Relaxed structures from a DFT study of W(NtBu)2(NMe2)2 adsorbed on Si(100)-(2×1), with one H on each dimer atom

They can include metastable forms and reference structures, such as a clean host or a free molecule. Learned potentials proposed many of the starting structures, and made any amorphous part.

A slab (C12H78N4Si112W), relaxed in r2SCAN+rVV10 with the first 64 atoms held:
207
Lattice="15.3747 0 0 0 15.3747 0 0 0 34" pbc="T T F"
H 1.139 0 5.006
H 2.704 0 5.006
H 4.983 0 5.006
H 6.548 0 5.006
H 8.827 0 5.006
H 10.392 0 5.006
H 12.671 0 5.006
H 14.235 0 5.006
H 1.137 3.844 5
H 2.707 3.844 5
H 4.98 3.844 5
H 6.551 3.844 5
H 8.824 3.844 5
H 10.395 3.844 5
H 12.668 3.844 5
H 14.238 3.844 5
H 1.139 7.687 5.006
H 2.704 7.687 5.006
H 4.983 7.687 5.006
H 6.548 7.687 5.006
H 8.827 7.687 5.006
H 10.392 7.687 5.006
H 12.671 7.687 5.006
H 14.235 7.687 5.006
H 1.137 11.531 5
H 2.707 11.531 5
H 4.98 11.531 5
H 6.551 11.531 5
H 8.824 11.531 5
H 10.395 11.531 5
H 12.668 11.531 5
H 14.238 11.531 5
Si 0 0 5.928
Si 3.844 0 5.928
Si 7.687 0 5.928
Si 11.531 0 5.928
Si 0 3.844 5.928
Si 3.844 3.844 5.928
Si 7.687 3.844 5.928
Si 11.531 3.844 5.928
Si 0 7.687 5.928
Si 3.844 7.687 5.928
Si 7.687 7.687 5.928
Si 11.531 7.687 5.928
Si 0 11.531 5.928
Si 3.844 11.531 5.928
Si 7.687 11.531 5.928
Si 11.531 11.531 5.928
Si 0 1.922 7.287
Si 3.844 1.922 7.287
Si 7.687 1.922 7.287
Si 11.531 1.922 7.287
Si 0 5.766 7.287
Si 3.844 5.766 7.287
Si 7.687 5.766 7.287
Si 11.531 5.766 7.287
Si 0 9.609 7.287
Si 3.844 9.609 7.287
Si 7.687 9.609 7.287
Si 11.531 9.609 7.287
Si 0 13.453 7.287
Si 3.844 13.453 7.287
Si 7.687 13.453 7.287
Si 11.531 13.453 7.287
Si 1.923 1.955 8.645
Si 5.766 1.957 8.647
Si 9.608 1.955 8.645
Si 13.453 1.955 8.642
Si 1.923 5.733 8.645
Si 5.766 5.731 8.648
Si 9.608 5.733 8.645
Si 13.453 5.734 8.642
Si 1.923 9.643 8.644
Si 5.766 9.641 8.646
Si 9.608 9.642 8.645
Si 13.453 9.642 8.641
Si 1.923 13.42 8.644
Si 5.766 13.423 8.646
Si 9.608 13.42 8.645
Si 13.453 13.416 8.639
Si 1.925 0 9.919
Si 5.765 0.004 9.924
Si 9.606 0 9.919
Si 1.923 7.688 9.918
Si 5.765 7.686 9.922
Si 9.608 7.688 9.919
Si 13.452 7.689 9.915
Si 13.452 15.37 9.907
Si 1.924 3.844 10.087
Si 5.765 3.844 10.095
Si 9.607 3.844 10.087
Si 13.452 3.846 10.082
Si 1.923 11.532 10.086
Si 5.765 11.532 10.084
Si 9.607 11.532 10.086
Si 13.452 11.53 10.08
Si 3.844 0.005 11.242
Si 7.687 0.004 11.243
Si 3.842 7.685 11.238
Si 7.688 7.685 11.239
Si 11.532 7.689 11.231
Si 15.373 7.69 11.23
Si 11.535 15.369 11.224
Si 15.371 15.369 11.223
Si -0.001 3.846 11.482
Si 3.841 3.844 11.498
Si 7.689 3.843 11.498
Si 11.531 3.845 11.483
Si 3.846 11.533 11.488
Si 7.684 11.533 11.488
Si 11.533 11.529 11.482
Si 15.372 11.53 11.481
Si 3.84 1.815 12.744
Si 7.69 1.814 12.745
Si 11.538 1.808 12.711
Si 15.367 1.809 12.709
Si 3.84 5.876 12.738
Si 7.69 5.875 12.738
Si 11.532 5.877 12.723
Si 15.372 5.878 12.722
Si 3.845 9.502 12.726
Si 7.685 9.502 12.728
Si 11.532 9.502 12.724
Si 15.372 9.503 12.723
Si 3.847 13.563 12.732
Si 7.684 13.563 12.732
Si 11.535 13.558 12.72
Si 15.371 13.559 12.72
Si 1.901 1.192 13.935
Si 9.629 1.19 13.937
Si 13.453 1.202 13.938
Si 1.912 6.499 13.944
Si 9.617 6.496 13.946
Si 13.453 6.485 13.944
Si 1.92 8.903 13.943
Si 9.61 8.901 13.945
Si 13.453 8.893 13.945
Si 1.917 14.163 13.941
Si 9.614 14.161 13.941
Si 13.453 14.169 13.943
Si 5.765 1.213 13.968
Si 5.765 6.482 13.952
Si 5.765 8.893 13.95
Si 5.765 14.176 13.959
H 1.839 1.711 15.329
H 9.69 1.704 15.333
H 13.454 1.744 15.33
H 5.766 5.939 15.342
H 13.454 5.948 15.338
H 1.878 5.991 15.345
H 9.648 5.983 15.346
H 1.92 9.434 15.339
H 5.764 9.441 15.339
H 9.612 9.434 15.34
H 13.453 9.429 15.339
H 1.912 13.633 15.337
H 9.619 13.631 15.337
H 13.453 13.635 15.337
H 5.764 1.761 15.36
H 5.765 13.636 15.352
H 7.881 3.438 15.504
H 3.639 3.501 15.481
C 3.459 3.942 16.476
C 8.058 3.889 16.494
H 7.723 4.923 16.462
H 3.802 4.974 16.457
H 2.373 3.933 16.641
H 9.144 3.875 16.665
H 7.03 7.449 16.837
H 3.738 1.24 16.856
H 7.765 1.2 16.886
H 4.492 7.444 16.854
N 4.138 3.208 17.522
N 7.368 3.17 17.544
C 3.58 1.886 17.732
C 7.911 1.844 17.765
H 2.495 1.947 17.902
C 4.514 7.625 17.931
C 7.027 7.624 17.915
H 8.992 1.895 17.957
H 4.49 8.704 18.099
H 7.059 8.702 18.09
N 5.772 5.598 18.281
H 7.926 7.172 18.339
W 5.754 3.838 18.437
H 3.619 7.181 18.373
H 4.044 1.411 18.596
H 7.426 1.373 18.619
C 5.774 7.008 18.553
N 5.719 3.136 20.06
C 5.783 7.255 20.063
H 5.752 8.326 20.28
H 4.916 6.78 20.525
H 6.685 6.833 20.507
H 5.489 0.779 21.268
H 3.539 2.394 21.389
H 7.147 1.374 21.464
C 5.639 2.932 21.478
H 3.835 4.112 21.691
C 6.114 1.507 21.79
C 4.18 3.101 21.919
H 7.558 3.858 21.865
H 6.18 4.961 21.995
C 6.524 3.948 22.204
H 6.059 1.308 22.862
H 4.079 2.929 22.993
H 6.495 3.784 23.284

A slab (C12H78N4Si112W), relaxed in r2SCAN+rVV10 with the first 64 atoms held:
207
Lattice="15.3747 0 0 0 15.3747 0 0 0 34" pbc="T T F"
H 1.139 0 5.006
H 2.704 0 5.006
H 4.983 0 5.006
H 6.548 0 5.006
H 8.827 0 5.006
H 10.392 0 5.006
H 12.671 0 5.006
H 14.235 0 5.006
H 1.137 3.844 5
H 2.707 3.844 5
H 4.98 3.844 5
H 6.551 3.844 5
H 8.824 3.844 5
H 10.395 3.844 5
H 12.668 3.844 5
H 14.238 3.844 5
H 1.139 7.687 5.006
H 2.704 7.687 5.006
H 4.983 7.687 5.006
H 6.548 7.687 5.006
H 8.827 7.687 5.006
H 10.392 7.687 5.006
H 12.671 7.687 5.006
H 14.235 7.687 5.006
H 1.137 11.531 5
H 2.707 11.531 5
H 4.98 11.531 5
H 6.551 11.531 5
H 8.824 11.531 5
H 10.395 11.531 5
H 12.668 11.531 5
H 14.238 11.531 5
Si 0 0 5.928
Si 3.844 0 5.928
Si 7.687 0 5.928
Si 11.531 0 5.928
Si 0 3.844 5.928
Si 3.844 3.844 5.928
Si 7.687 3.844 5.928
Si 11.531 3.844 5.928
Si 0 7.687 5.928
Si 3.844 7.687 5.928
Si 7.687 7.687 5.928
Si 11.531 7.687 5.928
Si 0 11.531 5.928
Si 3.844 11.531 5.928
Si 7.687 11.531 5.928
Si 11.531 11.531 5.928
Si 0 1.922 7.287
Si 3.844 1.922 7.287
Si 7.687 1.922 7.287
Si 11.531 1.922 7.287
Si 0 5.766 7.287
Si 3.844 5.766 7.287
Si 7.687 5.766 7.287
Si 11.531 5.766 7.287
Si 0 9.609 7.287
Si 3.844 9.609 7.287
Si 7.687 9.609 7.287
Si 11.531 9.609 7.287
Si 0 13.453 7.287
Si 3.844 13.453 7.287
Si 7.687 13.453 7.287
Si 11.531 13.453 7.287
Si 1.922 1.953 8.643
Si 5.765 1.953 8.643
Si 9.609 1.954 8.643
Si 13.453 1.953 8.644
Si 1.924 5.733 8.641
Si 5.764 5.732 8.641
Si 9.61 5.736 8.644
Si 13.452 5.736 8.644
Si 1.922 9.643 8.645
Si 5.766 9.643 8.645
Si 9.61 9.645 8.647
Si 13.452 9.645 8.647
Si 1.923 13.418 8.643
Si 5.765 13.418 8.644
Si 9.61 13.419 8.646
Si 13.451 13.419 8.647
Si 9.611 0 9.92
Si 13.451 -0.001 9.922
Si 1.923 7.687 9.915
Si 5.762 7.686 9.914
Si 9.611 7.69 9.921
Si 13.45 7.69 9.921
Si 1.924 15.372 9.915
Si 5.766 15.372 9.916
Si 1.925 3.845 10.079
Si 5.761 3.843 10.079
Si 9.608 3.845 10.08
Si 13.454 3.844 10.081
Si 1.921 11.532 10.088
Si 5.768 11.532 10.089
Si 9.613 11.533 10.094
Si 13.448 11.533 10.095
Si 3.845 0.001 11.232
Si 11.53 0.003 11.242
Si 0.002 7.685 11.229
Si 3.843 7.688 11.234
Si 7.683 7.683 11.226
Si 11.531 7.696 11.244
Si 0.004 15.368 11.232
Si 7.687 15.368 11.232
Si 0.006 3.845 11.476
Si 3.843 3.843 11.486
Si 7.681 3.843 11.473
Si 11.531 3.846 11.477
Si 3.844 11.531 11.489
Si 7.69 11.534 11.494
Si 11.53 11.535 11.51
Si 15.373 11.534 11.492
Si 0.009 1.815 12.709
Si 3.842 1.813 12.728
Si 7.679 1.815 12.709
Si 11.53 1.825 12.727
Si 0.004 5.871 12.721
Si 3.842 5.874 12.726
Si 7.681 5.867 12.717
Si 11.532 5.87 12.72
Si 0.003 9.497 12.721
Si 3.843 9.5 12.73
Si 7.683 9.493 12.718
Si 3.846 13.564 12.725
Si 7.694 13.565 12.742
Si 11.529 13.574 12.748
Si 15.373 13.564 12.739
Si 11.529 9.501 12.757
Si 1.92 1.205 13.947
Si 5.767 1.208 13.943
Si 9.596 1.23 13.935
Si 13.465 1.232 13.932
Si 1.921 6.482 13.946
Si 5.765 6.48 13.944
Si 9.604 6.461 13.934
Si 13.455 6.469 13.94
Si 1.92 8.891 13.948
Si 5.766 8.888 13.945
Si 9.591 8.863 13.943
Si 13.468 8.874 13.948
Si 1.927 14.171 13.948
Si 5.765 14.174 13.949
Si 9.609 14.196 13.97
Si 13.454 14.198 13.957
H 1.913 1.743 15.34
H 5.774 1.747 15.336
H 9.562 1.795 15.317
H 13.505 1.805 15.308
H 1.919 5.945 15.339
H 5.768 5.943 15.338
H 9.601 5.927 15.329
H 13.457 5.933 15.334
H 1.913 9.428 15.342
H 5.773 9.424 15.34
H 9.536 9.355 15.347
H 13.523 9.38 15.348
H 10.993 11.525 15.294
H 1.946 13.631 15.339
H 5.76 13.642 15.345
H 9.618 13.694 15.378
H 13.451 13.69 15.36
H 12.563 11.64 16.123
C 11.533 11.308 16.232
H 11.37 0.623 16.318
H 15.072 12.132 16.311
H 11.526 10.216 16.357
H 8.926 11.661 16.689
H 15.283 14.575 16.917
H 12.915 0.13 17.034
C 11.931 0.535 17.261
H 1.074 11.728 17.35
C 15.365 11.861 17.329
N 10.903 11.954 17.359
H 14.891 10.912 17.584
C 9.552 11.47 17.572
H 12.054 1.552 17.659
H 9.548 10.385 17.75
H 9.301 0.46 17.91
C 0.207 14.291 17.93
H 1.297 14.219 17.959
N 11.245 15.065 18.213
C 14.939 12.953 18.32
N 13.512 13.101 18.25
H 9.096 11.961 18.43
W 11.781 13.215 18.584
H 15.262 15.077 18.617
C 10.029 0.301 18.717
H 10.247 1.28 19.165
H 9.571 15.042 19.475
C 15.367 12.564 19.736
H 1.078 12.455 19.794
H 14.904 11.618 20.023
N 11.204 12.843 20.213
H 15.052 13.328 20.448
H 10.634 10.388 21.088
H 9.205 11.421 21.237
H 12.931 11.324 21.617
C 11.082 12.449 21.587
C 10.188 11.205 21.658
H 9.446 13.825 21.956
H 13.104 13.011 22.117
C 12.459 12.134 22.177
H 11.049 14.499 22.292
C 10.433 13.601 22.365
H 10.059 10.881 22.693
H 12.373 11.832 23.223
H 10.321 13.338 23.419

A slab (C12H78N4Si112W), relaxed in r2SCAN+rVV10 with the first 64 atoms held:
207
Lattice="15.3747 0 0 0 15.3747 0 0 0 34" pbc="T T F"
H 1.139 0 5.006
H 2.704 0 5.006
H 4.983 0 5.006
H 6.548 0 5.006
H 8.827 0 5.006
H 10.392 0 5.006
H 12.671 0 5.006
H 14.235 0 5.006
H 1.137 3.844 5
H 2.707 3.844 5
H 4.98 3.844 5
H 6.551 3.844 5
H 8.824 3.844 5
H 10.395 3.844 5
H 12.668 3.844 5
H 14.238 3.844 5
H 1.139 7.687 5.006
H 2.704 7.687 5.006
H 4.983 7.687 5.006
H 6.548 7.687 5.006
H 8.827 7.687 5.006
H 10.392 7.687 5.006
H 12.671 7.687 5.006
H 14.235 7.687 5.006
H 1.137 11.531 5
H 2.707 11.531 5
H 4.98 11.531 5
H 6.551 11.531 5
H 8.824 11.531 5
H 10.395 11.531 5
H 12.668 11.531 5
H 14.238 11.531 5
Si 0 0 5.928
Si 3.844 0 5.928
Si 7.687 0 5.928
Si 11.531 0 5.928
Si 0 3.844 5.928
Si 3.844 3.844 5.928
Si 7.687 3.844 5.928
Si 11.531 3.844 5.928
Si 0 7.687 5.928
Si 3.844 7.687 5.928
Si 7.687 7.687 5.928
Si 11.531 7.687 5.928
Si 0 11.531 5.928
Si 3.844 11.531 5.928
Si 7.687 11.531 5.928
Si 11.531 11.531 5.928
Si 0 1.922 7.287
Si 3.844 1.922 7.287
Si 7.687 1.922 7.287
Si 11.531 1.922 7.287
Si 0 5.766 7.287
Si 3.844 5.766 7.287
Si 7.687 5.766 7.287
Si 11.531 5.766 7.287
Si 0 9.609 7.287
Si 3.844 9.609 7.287
Si 7.687 9.609 7.287
Si 11.531 9.609 7.287
Si 0 13.453 7.287
Si 3.844 13.453 7.287
Si 7.687 13.453 7.287
Si 11.531 13.453 7.287
Si 1.921 1.958 8.647
Si 5.765 1.956 8.645
Si 9.609 1.956 8.645
Si 13.454 1.958 8.647
Si 1.92 5.732 8.647
Si 5.766 5.731 8.643
Si 9.609 5.731 8.643
Si 13.454 5.732 8.646
Si 1.922 9.64 8.644
Si 5.766 9.641 8.643
Si 9.609 9.64 8.643
Si 13.453 9.641 8.644
Si 1.921 13.423 8.644
Si 5.767 13.421 8.642
Si 9.607 13.42 8.641
Si 13.454 13.423 8.644
Si 1.919 0.003 9.921
Si 5.767 0 9.916
Si 9.606 -0.001 9.914
Si 13.455 0.003 9.921
Si 1.921 7.686 9.922
Si 5.768 7.685 9.915
Si 9.61 7.685 9.916
Si 13.455 7.687 9.92
Si 1.917 3.846 10.095
Si 5.764 3.845 10.089
Si 9.611 3.845 10.089
Si 13.457 3.846 10.094
Si 1.924 11.532 10.08
Si 5.769 11.532 10.08
Si 9.604 11.53 10.079
Si 13.452 11.532 10.08
Si 0 0.01 11.244
Si 7.687 0.001 11.234
Si -0.001 7.691 11.242
Si 3.848 7.681 11.231
Si 7.689 7.688 11.232
Si 11.531 7.681 11.232
Si 3.846 15.373 11.229
Si 11.527 15.37 11.226
Si -0.001 3.848 11.51
Si 3.842 3.847 11.492
Si 7.688 3.843 11.489
Si 11.534 3.847 11.493
Si 0.001 11.533 11.478
Si 3.849 11.533 11.476
Si 7.687 11.531 11.486
Si 11.525 11.531 11.473
Si 3.847 1.81 12.721
Si 7.686 1.812 12.73
Si 11.526 1.806 12.718
Si 3.842 5.877 12.739
Si 7.69 5.876 12.725
Si 11.538 5.878 12.741
Si 15.373 5.888 12.749
Si -0.001 9.513 12.727
Si 3.854 9.502 12.708
Si 7.686 9.5 12.728
Si 11.522 9.503 12.709
Si 0.001 13.558 12.72
Si 3.847 13.558 12.721
Si 7.686 13.562 12.726
Si 11.524 13.555 12.716
Si 15.373 1.814 12.757
Si 1.937 1.188 13.948
Si 5.763 1.204 13.948
Si 9.61 1.201 13.945
Si 13.434 1.177 13.943
Si 5.771 6.483 13.948
Si 9.609 6.487 13.949
Si 1.935 8.92 13.932
Si 5.763 8.892 13.947
Si 9.61 8.895 13.943
Si 13.44 8.919 13.935
Si 13.447 14.149 13.934
Si 1.924 14.157 13.94
Si 5.765 14.17 13.946
Si 9.609 14.168 13.944
Si 1.924 6.512 13.958
Si 13.453 6.51 13.97
H 1.993 1.694 15.349
H 5.757 1.741 15.342
H 9.618 1.737 15.34
H 13.379 1.669 15.347
H 14.83 3.838 15.298
H 5.79 5.943 15.338
H 9.604 5.955 15.345
H 5.756 9.43 15.34
H 9.618 9.435 15.336
H 1.978 9.497 15.306
H 13.405 9.484 15.316
H 1.926 13.621 15.334
H 5.763 13.632 15.339
H 9.612 13.63 15.338
H 13.445 13.616 15.329
H 1.92 6.003 15.361
H 13.461 6.008 15.378
H 1.029 3.959 16.121
C 0 3.624 16.234
H 3.557 4.442 16.327
H 15.234 8.309 16.292
H 15.372 2.532 16.361
H 12.768 3.964 16.708
H 3.765 6.89 16.905
H 1.396 7.847 17.045
C 0.401 8.237 17.248
C 3.842 4.183 17.35
H 4.926 4.05 17.381
N 14.748 4.27 17.363
H 3.366 3.236 17.612
C 13.402 3.777 17.587
H 0.497 9.259 17.641
H 13.406 2.692 17.766
H 13.136 8.132 17.844
C 4.054 6.619 17.924
H 5.144 6.546 17.964
N 1.982 5.434 18.239
N 15.083 7.386 18.19
C 3.407 5.286 18.324
H 12.949 4.266 18.449
W 0.251 5.541 18.576
H 3.729 7.413 18.598
C 13.849 7.983 18.667
H 14.044 8.966 19.118
H 13.382 7.345 19.416
H 4.904 4.803 19.823
C 3.819 4.914 19.75
H 3.349 3.975 20.045
N 15.058 5.181 20.211
H 3.5 5.692 20.447
H 13.747 3.054 21.141
H 0.902 3.114 21.41
H 12.796 4.518 21.435
C 14.94 4.808 21.591
C 13.675 3.955 21.753
H 1.695 4.61 21.923
C 0.793 4.006 22.03
H 13.951 6.665 22.122
H 0.336 6.701 22.309
C 14.82 6.083 22.434
H 13.54 3.658 22.795
H 0.7 3.697 23.074
H 14.711 5.835 23.493

A slab (C12H78N4Si112W), relaxed in r2SCAN+rVV10 with the first 64 atoms held:
207
Lattice="15.3747 0 0 0 15.3747 0 0 0 34" pbc="T T F"
H 1.139 0 5.006
H 2.704 0 5.006
H 4.983 0 5.006
H 6.548 0 5.006
H 8.827 0 5.006
H 10.392 0 5.006
H 12.671 0 5.006
H 14.235 0 5.006
H 1.137 3.844 5
H 2.707 3.844 5
H 4.98 3.844 5
H 6.551 3.844 5
H 8.824 3.844 5
H 10.395 3.844 5
H 12.668 3.844 5
H 14.238 3.844 5
H 1.139 7.687 5.006
H 2.704 7.687 5.006
H 4.983 7.687 5.006
H 6.548 7.687 5.006
H 8.827 7.687 5.006
H 10.392 7.687 5.006
H 12.671 7.687 5.006
H 14.235 7.687 5.006
H 1.137 11.531 5
H 2.707 11.531 5
H 4.98 11.531 5
H 6.551 11.531 5
H 8.824 11.531 5
H 10.395 11.531 5
H 12.668 11.531 5
H 14.238 11.531 5
Si 0 0 5.928
Si 3.844 0 5.928
Si 7.687 0 5.928
Si 11.531 0 5.928
Si 0 3.844 5.928
Si 3.844 3.844 5.928
Si 7.687 3.844 5.928
Si 11.531 3.844 5.928
Si 0 7.687 5.928
Si 3.844 7.687 5.928
Si 7.687 7.687 5.928
Si 11.531 7.687 5.928
Si 0 11.531 5.928
Si 3.844 11.531 5.928
Si 7.687 11.531 5.928
Si 11.531 11.531 5.928
Si 0 1.922 7.287
Si 3.844 1.922 7.287
Si 7.687 1.922 7.287
Si 11.531 1.922 7.287
Si 0 5.766 7.287
Si 3.844 5.766 7.287
Si 7.687 5.766 7.287
Si 11.531 5.766 7.287
Si 0 9.609 7.287
Si 3.844 9.609 7.287
Si 7.687 9.609 7.287
Si 11.531 9.609 7.287
Si 0 13.453 7.287
Si 3.844 13.453 7.287
Si 7.687 13.453 7.287
Si 11.531 13.453 7.287
Si 1.924 1.956 8.647
Si 5.766 1.955 8.649
Si 9.607 1.957 8.648
Si 13.453 1.958 8.639
Si 1.924 5.729 8.647
Si 5.766 5.729 8.649
Si 9.607 5.73 8.647
Si 13.452 5.734 8.641
Si 1.923 9.641 8.644
Si 5.765 9.642 8.645
Si 9.61 9.64 8.641
Si 13.453 9.638 8.642
Si 1.922 13.422 8.642
Si 5.767 13.424 8.646
Si 9.607 13.429 8.646
Si 13.453 13.414 8.637
Si 1.922 -0.001 9.919
Si 5.768 0.002 9.926
Si 9.594 0.007 9.93
Si 1.923 7.685 9.919
Si 5.766 7.686 9.92
Si 9.61 7.686 9.918
Si 13.454 7.686 9.919
Si 13.454 15.372 9.897
Si 1.93 3.842 10.096
Si 5.768 3.84 10.099
Si 9.6 3.843 10.097
Si 13.452 3.848 10.079
Si 1.92 11.533 10.08
Si 5.765 11.533 10.084
Si 9.615 11.532 10.074
Si 13.455 11.525 10.078
Si 0.002 7.686 11.235
Si 3.844 7.686 11.237
Si 7.689 7.689 11.235
Si 11.531 7.685 11.235
Si 3.845 15.365 11.239
Si 11.537 15.369 11.212
Si 15.365 15.373 11.218
Si 7.675 0.013 11.267
Si 3.853 3.831 11.511
Si 7.682 3.832 11.517
Si 11.531 3.844 11.482
Si 15.371 3.845 11.48
Si -0.002 11.53 11.479
Si 3.838 11.541 11.482
Si 7.698 11.535 11.469
Si 11.536 11.526 11.476
Si 3.836 1.785 12.746
Si 11.539 1.803 12.701
Si 15.364 1.811 12.705
Si 0.001 5.872 12.728
Si 3.851 5.879 12.744
Si 7.684 5.882 12.739
Si 11.532 5.873 12.729
Si 0.001 9.502 12.725
Si 3.836 9.512 12.715
Si 7.698 9.514 12.712
Si 11.534 9.501 12.724
Si 7.693 13.547 12.725
Si 0 13.561 12.71
Si 3.845 13.561 12.739
Si 11.544 13.559 12.704
Si 7.652 1.811 12.797
Si 1.891 1.2 13.946
Si 9.634 1.184 13.927
Si 13.451 1.201 13.931
Si 5.77 6.549 13.949
Si 9.611 6.49 13.949
Si 13.454 6.484 13.947
Si 1.923 8.896 13.946
Si 5.768 8.944 13.926
Si 9.611 8.899 13.944
Si 13.454 8.892 13.945
Si 1.909 14.174 13.94
Si 9.627 14.151 13.925
Si 13.458 14.169 13.932
Si 5.716 1.139 14.041
Si 1.921 6.486 13.951
Si 5.78 14.11 13.975
H 5.508 3.85 14.687
H 3.959 3.154 15.248
H 9.736 1.696 15.326
H 13.449 1.739 15.325
H 1.825 1.777 15.321
H 1.919 5.953 15.348
H 9.611 5.958 15.346
H 13.455 5.951 15.342
H 1.924 9.435 15.34
H 9.608 9.438 15.337
H 13.453 9.428 15.339
H 5.769 9.478 15.321
H 5.779 13.483 15.324
H 1.868 13.607 15.313
H 9.661 13.606 15.314
H 13.453 13.631 15.326
H 3.917 0.315 15.426
H 5.78 6.093 15.37
C 5.015 3.283 15.486
H 7.572 2.95 15.636
N 5.678 1.972 15.666
C 7.012 2.229 16.243
H 7.572 1.299 16.309
H 5.086 3.851 16.413
W 4.387 0.608 17.141
H 7.7 13.376 17.065
H 6.886 2.634 17.249
H 2.385 12.78 17.201
H 0.905 14.72 17.211
H 8.493 14.952 17.192
H 4.111 13.003 17.529
H 3.016 4.599 17.603
N 2.963 14.752 17.683
N 5.822 15.122 17.727
C 3.113 13.316 17.823
C 8.038 14.142 17.765
H 1.502 0.867 17.899
C 1.596 15.159 17.945
N 3.869 2.084 17.981
H 1.706 3.614 18.264
H 8.809 13.709 18.407
C 2.651 4.104 18.505
H 5.383 4.318 18.482
C 6.861 14.653 18.604
H 6.019 12.659 18.807
H 2.938 13.014 18.866
H 1.279 14.814 18.94
H 7.719 1.242 18.963
C 3.672 3.073 19.004
C 4.995 3.771 19.343
H 2.465 4.865 19.266
C 6.301 13.497 19.445
C 7.325 0.401 19.537
H 5.74 3.036 19.651
H 2.192 1.874 20.047
H 5.418 13.826 19.996
H 6.487 0.756 20.139
H 8.111 0.044 20.206
H 4.851 4.485 20.157
H 7.053 13.151 20.158
C 3.135 2.378 20.263
H 3.85 1.631 20.611
H 2.966 3.105 21.062

The free adsorbate (C12H30N4W), relaxed in r2SCAN+rVV10:
47
C12H30N4W
W 0.052 -0.426 -0.611
C 1.16 3.434 -1.169
C 0.012 2.735 -0.431
C -1.333 3.301 -0.904
C 0.162 2.94 1.078
N 0.053 1.336 -0.748
H 1.06 3.29 -2.246
H 2.118 3.019 -0.853
H 1.157 4.506 -0.959
H -2.154 2.79 -0.399
H -1.398 4.37 -0.687
H -1.447 3.158 -1.979
H 1.117 2.537 1.418
H -0.638 2.422 1.609
H 0.121 4.002 1.332
C -1.502 -0.937 2.904
C -0.089 -1.304 2.435
C 0.942 -0.416 3.138
C 0.197 -2.778 2.746
N -0.005 -1.115 1.014
H -1.712 0.109 2.676
H -2.242 -1.555 2.392
H -1.603 -1.09 3.981
H 1.947 -0.65 2.78
H 0.739 0.634 2.929
H 0.911 -0.572 4.219
H -0.522 -3.42 2.235
H 0.13 -2.966 3.82
H 1.2 -3.047 2.409
C -2.244 -2.3 -1.232
N -1.554 -1.063 -1.545
C -2.192 -0.357 -2.64
H -2.228 -2.99 -2.087
H -1.777 -2.794 -0.382
H -3.298 -2.105 -0.987
H -2.177 -0.957 -3.56
H -1.685 0.585 -2.835
H -3.244 -0.143 -2.403
C 2.44 -0.341 -2.477
N 1.705 -1.065 -1.458
C 2.341 -2.327 -1.131
H 1.972 0.621 -2.676
H 2.48 -0.91 -3.416
H 3.477 -0.164 -2.157
H 3.373 -2.166 -0.789
H 2.384 -2.987 -2.009
H 1.793 -2.84 -0.343
